Relaxed structures: Fm-3m KF(100) on Fm-3m RbF(100)

9 cells of KF(100) on 8 of RbF(100), with [01-1] along [001]; the film is strained by −0.1% and −0.1% in the plane and +0.3% along its normal. The learned potential PET-MAD placed the film on the substrate, for up to three pairs of terminations. DFT then relaxed up to 6 Å on each side of the interface, with the rest of the substrate held and the rest of the film rigid, and the same atoms of each slab alone.

The interface (119 F, 63 K and 56 Rb atoms), relaxed in r2SCAN+rVV10:
238
Lattice="7.9028 7.9028 0 -7.9028 7.9028 0 0 0 50.4" pbc="T T F"
Rb 0 0.001 7.378
F -1.976 1.975 7.432
F 1.975 1.975 7.432
Rb -3.951 3.952 7.378
Rb 0 3.952 7.378
Rb 3.952 3.952 7.378
F -5.927 5.926 7.432
F -1.976 5.926 7.432
F 1.975 5.927 7.432
F 5.927 5.926 7.432
Rb -3.951 7.904 7.378
Rb 0 7.904 7.378
Rb 3.951 7.904 7.378
F -1.976 9.878 7.432
F 1.975 9.878 7.432
Rb 0 11.855 7.378
F 0.001 0.005 10.153
Rb -1.966 1.984 10.183
Rb 1.985 1.984 10.183
F -3.951 3.956 10.153
F 0.001 3.956 10.153
F 3.952 3.956 10.153
Rb -5.917 5.936 10.183
Rb -1.966 5.936 10.183
Rb 1.985 5.936 10.183
Rb 5.937 5.936 10.183
F -3.951 7.907 10.153
F 0.001 7.907 10.153
F 3.952 7.907 10.153
Rb -1.966 9.887 10.183
Rb 1.985 9.887 10.183
F 0.001 11.859 10.153
Rb 0 0 12.978
F -1.976 1.976 12.978
F 1.976 1.976 12.978
Rb -3.951 3.951 12.978
Rb 0 3.951 12.978
Rb 3.951 3.951 12.978
F -5.927 5.927 12.978
F -1.976 5.927 12.978
F 1.976 5.927 12.978
F 5.927 5.927 12.978
Rb -3.951 7.903 12.978
Rb 0 7.903 12.978
Rb 3.951 7.903 12.978
F -1.976 9.879 12.978
F 1.976 9.879 12.978
Rb 0 11.854 12.978
F 0 0 15.772
Rb -1.976 1.976 15.772
Rb 1.976 1.976 15.772
F -3.951 3.951 15.772
F 0 3.951 15.772
F 3.951 3.951 15.772
Rb -5.927 5.927 15.772
Rb -1.976 5.927 15.772
Rb 1.976 5.927 15.772
Rb 5.927 5.927 15.772
F -3.951 7.903 15.772
F 0 7.903 15.772
F 3.951 7.903 15.772
Rb -1.976 9.879 15.772
Rb 1.976 9.879 15.772
F 0 11.854 15.772
Rb 0 0 18.567
F -1.976 1.976 18.567
F 1.976 1.976 18.567
Rb -3.951 3.951 18.567
Rb 0 3.951 18.567
Rb 3.951 3.951 18.567
F -5.927 5.927 18.567
F -1.976 5.927 18.567
F 1.976 5.927 18.567
F 5.927 5.927 18.567
Rb -3.951 7.903 18.567
Rb 0 7.903 18.567
Rb 3.951 7.903 18.567
F -1.976 9.879 18.567
F 1.976 9.879 18.567
Rb 0 11.854 18.567
F -3.942 7.893 21.346
Rb 1.97 9.886 21.347
Rb -1.946 1.983 21.364
F -0.012 3.969 21.376
F 3.959 3.967 21.365
Rb -1.979 5.94 21.374
Rb 1.983 5.895 21.374
Rb -5.925 5.951 21.372
F 0.024 7.902 21.375
F 3.949 7.913 21.377
F 7.881 7.897 21.372
Rb -5.918 9.871 21.36
Rb -1.996 9.873 21.365
F 0.015 11.848 21.388
F 3.951 11.839 21.384
Rb -1.968 13.811 21.372
F -5.923 9.869 24.035
F -1.986 5.946 24.147
F -5.921 5.973 24.127
Rb 0.047 7.899 24.121
Rb 3.949 7.916 24.09
F -2.005 9.864 24.097
Rb 3.936 11.811 24.12
F -1.936 1.978 24.169
Rb -0.028 3.969 24.181
Rb 3.967 3.968 24.203
F 1.981 5.872 24.17
Rb -3.942 7.889 24.193
Rb 7.863 7.885 24.186
F 1.974 9.872 24.186
Rb 0.038 11.829 24.164
F -1.959 13.794 24.156
K -1.053 2.136 27.044
K 1.648 10.035 27.017
F -0.962 4.747 27.134
K 1.657 4.84 27.073
F 4.249 4.756 27.115
K -6.247 7.365 27.12
F -3.655 7.434 27.12
F 1.597 7.448 27.143
F 6.934 7.445 27.118
K -3.605 10.036 27.143
F 4.241 10.064 27.129
F 1.614 2.152 27.212
K -3.603 4.824 27.226
K -1.05 7.386 27.192
F -0.97 10.071 27.186
F 1.605 12.641 27.162
K -1.054 12.743 27.156
K 4.28 7.392 27.27
F -1.028 2.142 29.752
K 1.618 2.151 29.775
F -3.626 4.794 29.79
K -0.973 4.755 29.781
F 1.64 4.804 29.756
K 4.255 4.762 29.798
F -6.262 7.397 29.76
K -3.644 7.428 29.803
F -1.021 7.399 29.779
K 1.617 7.431 29.785
F 4.274 7.406 29.801
K 6.926 7.433 29.788
F -3.626 10.044 29.771
F 1.641 10.043 29.77
K -0.976 10.059 29.785
K 4.256 10.059 29.779
F -1.025 12.707 29.773
K 1.623 12.661 29.776
K -1.001 2.145 32.432
F 1.633 2.145 32.432
K -3.635 4.779 32.432
F -1.001 4.779 32.432
K 1.633 4.779 32.432
F 4.268 4.779 32.432
K -6.269 7.414 32.432
F -3.635 7.414 32.432
K -1.001 7.414 32.432
F 1.633 7.414 32.432
K 4.268 7.414 32.432
F 6.902 7.414 32.432
K -3.635 10.048 32.432
F -1.001 10.048 32.432
K 1.633 10.048 32.432
F 4.268 10.048 32.432
K -1.001 12.682 32.432
F 1.633 12.682 32.432
F -1.001 2.145 35.078
K 1.633 2.145 35.078
F -3.635 4.779 35.078
K -1.001 4.779 35.078
F 1.633 4.779 35.078
K 4.268 4.779 35.078
F -6.269 7.414 35.078
K -3.635 7.414 35.078
F -1.001 7.414 35.078
K 1.633 7.414 35.078
F 4.268 7.414 35.078
K 6.902 7.414 35.078
F -3.635 10.048 35.078
K -1.001 10.048 35.078
F 1.633 10.048 35.078
K 4.268 10.048 35.078
F -1.001 12.682 35.078
K 1.633 12.682 35.078
K -1.001 2.145 37.725
F 1.633 2.145 37.725
K -3.635 4.779 37.725
F -1.001 4.779 37.725
K 1.633 4.779 37.725
F 4.268 4.779 37.725
K -6.269 7.414 37.725
F -3.635 7.414 37.725
K -1.001 7.414 37.725
F 1.633 7.414 37.725
K 4.268 7.414 37.725
F 6.902 7.414 37.725
K -3.635 10.048 37.725
F -1.001 10.048 37.725
K 1.633 10.048 37.725
F 4.268 10.048 37.725
K -1.001 12.682 37.725
F 1.633 12.682 37.725
F -0.999 2.149 40.384
K 1.643 2.153 40.372
F -3.633 4.784 40.384
K -0.992 4.787 40.372
F 1.635 4.784 40.384
K 4.277 4.787 40.372
F -6.268 7.418 40.384
K -3.626 7.421 40.372
F -0.999 7.418 40.384
K 1.643 7.421 40.372
F 4.27 7.418 40.384
K 6.911 7.421 40.372
F -3.633 10.052 40.384
K -0.992 10.055 40.372
F 1.635 10.052 40.384
K 4.277 10.055 40.372
F -0.999 12.687 40.384
K 1.643 12.69 40.372
K -1.002 2.145 43.022
F 1.631 2.144 42.999
K -3.636 4.779 43.022
F -1.003 4.778 42.999
K 1.633 4.779 43.022
F 4.266 4.778 42.999
K -6.27 7.413 43.022
F -3.637 7.412 42.999
K -1.002 7.413 43.022
F 1.632 7.412 42.999
K 4.267 7.414 43.022
F 6.9 7.412 42.999
K -3.636 10.048 43.022
F -1.003 10.046 42.999
K 1.633 10.048 43.022
F 4.266 10.046 42.999
K -1.002 12.682 43.022
F 1.631 12.681 42.999

The strained slab of Fm-3m KF(100) alone (63 F and 63 K atoms), relaxed in r2SCAN+rVV10:
126
Lattice="7.9028 7.9028 0 -7.9028 7.9028 0 0 0 30.24" pbc="T T F"
K -1.001 2.145 7.177
F 1.632 2.145 7.195
K -3.636 4.78 7.177
F -1.002 4.779 7.195
K 1.633 4.78 7.177
F 4.267 4.779 7.195
K -6.27 7.414 7.177
F -3.636 7.414 7.195
K -1.001 7.414 7.177
F 1.632 7.414 7.195
K 4.267 7.414 7.177
F 6.901 7.414 7.195
K -3.636 10.048 7.177
F -1.002 10.048 7.195
K 1.633 10.048 7.177
F 4.267 10.048 7.195
K -1.001 12.682 7.177
F 1.632 12.682 7.195
F -1.002 2.146 9.821
K 1.633 2.145 9.829
F -3.636 4.78 9.821
K -1.001 4.78 9.829
F 1.632 4.78 9.821
K 4.267 4.78 9.829
F -6.271 7.414 9.821
K -3.635 7.414 9.829
F -1.002 7.414 9.821
K 1.633 7.414 9.829
F 4.266 7.414 9.821
K 6.902 7.414 9.829
F -3.636 10.048 9.821
K -1.001 10.048 9.829
F 1.632 10.048 9.821
K 4.267 10.048 9.829
F -1.002 12.683 9.821
K 1.633 12.682 9.829
K -1.001 2.145 12.474
F 1.633 2.145 12.474
K -3.635 4.779 12.474
F -1.001 4.779 12.474
K 1.633 4.779 12.474
F 4.268 4.779 12.474
K -6.269 7.414 12.474
F -3.635 7.414 12.474
K -1.001 7.414 12.474
F 1.633 7.414 12.474
K 4.268 7.414 12.474
F 6.902 7.414 12.474
K -3.635 10.048 12.474
F -1.001 10.048 12.474
K 1.633 10.048 12.474
F 4.268 10.048 12.474
K -1.001 12.682 12.474
F 1.633 12.682 12.474
F -1.001 2.145 15.12
K 1.633 2.145 15.12
F -3.635 4.779 15.12
K -1.001 4.779 15.12
F 1.633 4.779 15.12
K 4.268 4.779 15.12
F -6.269 7.414 15.12
K -3.635 7.414 15.12
F -1.001 7.414 15.12
K 1.633 7.414 15.12
F 4.268 7.414 15.12
K 6.902 7.414 15.12
F -3.635 10.048 15.12
K -1.001 10.048 15.12
F 1.633 10.048 15.12
K 4.268 10.048 15.12
F -1.001 12.682 15.12
K 1.633 12.682 15.12
K -1.001 2.145 17.767
F 1.633 2.145 17.767
K -3.635 4.779 17.767
F -1.001 4.779 17.767
K 1.633 4.779 17.767
F 4.268 4.779 17.767
K -6.269 7.414 17.767
F -3.635 7.414 17.767
K -1.001 7.414 17.767
F 1.633 7.414 17.767
K 4.268 7.414 17.767
F 6.902 7.414 17.767
K -3.635 10.048 17.767
F -1.001 10.048 17.767
K 1.633 10.048 17.767
F 4.268 10.048 17.767
K -1.001 12.682 17.767
F 1.633 12.682 17.767
F -0.999 2.149 20.425
K 1.643 2.153 20.414
F -3.633 4.784 20.425
K -0.992 4.787 20.414
F 1.635 4.784 20.425
K 4.277 4.787 20.414
F -6.268 7.418 20.425
K -3.626 7.421 20.414
F -0.999 7.418 20.425
K 1.643 7.421 20.414
F 4.27 7.418 20.425
K 6.911 7.421 20.414
F -3.633 10.052 20.425
K -0.992 10.055 20.414
F 1.635 10.052 20.425
K 4.277 10.055 20.414
F -0.999 12.687 20.425
K 1.643 12.69 20.414
F 1.631 2.144 23.041
F -1.003 4.778 23.041
F 4.266 4.778 23.041
F -3.637 7.412 23.041
F 1.632 7.412 23.041
F 6.9 7.412 23.041
F -1.003 10.046 23.041
F 4.266 10.046 23.041
F 1.631 12.681 23.041
K -1.002 2.145 23.063
K -3.636 4.779 23.063
K 1.633 4.779 23.063
K -6.27 7.413 23.063
K -1.002 7.413 23.063
K 4.267 7.414 23.063
K -3.636 10.048 23.063
K 1.633 10.048 23.063
K -1.002 12.682 23.063
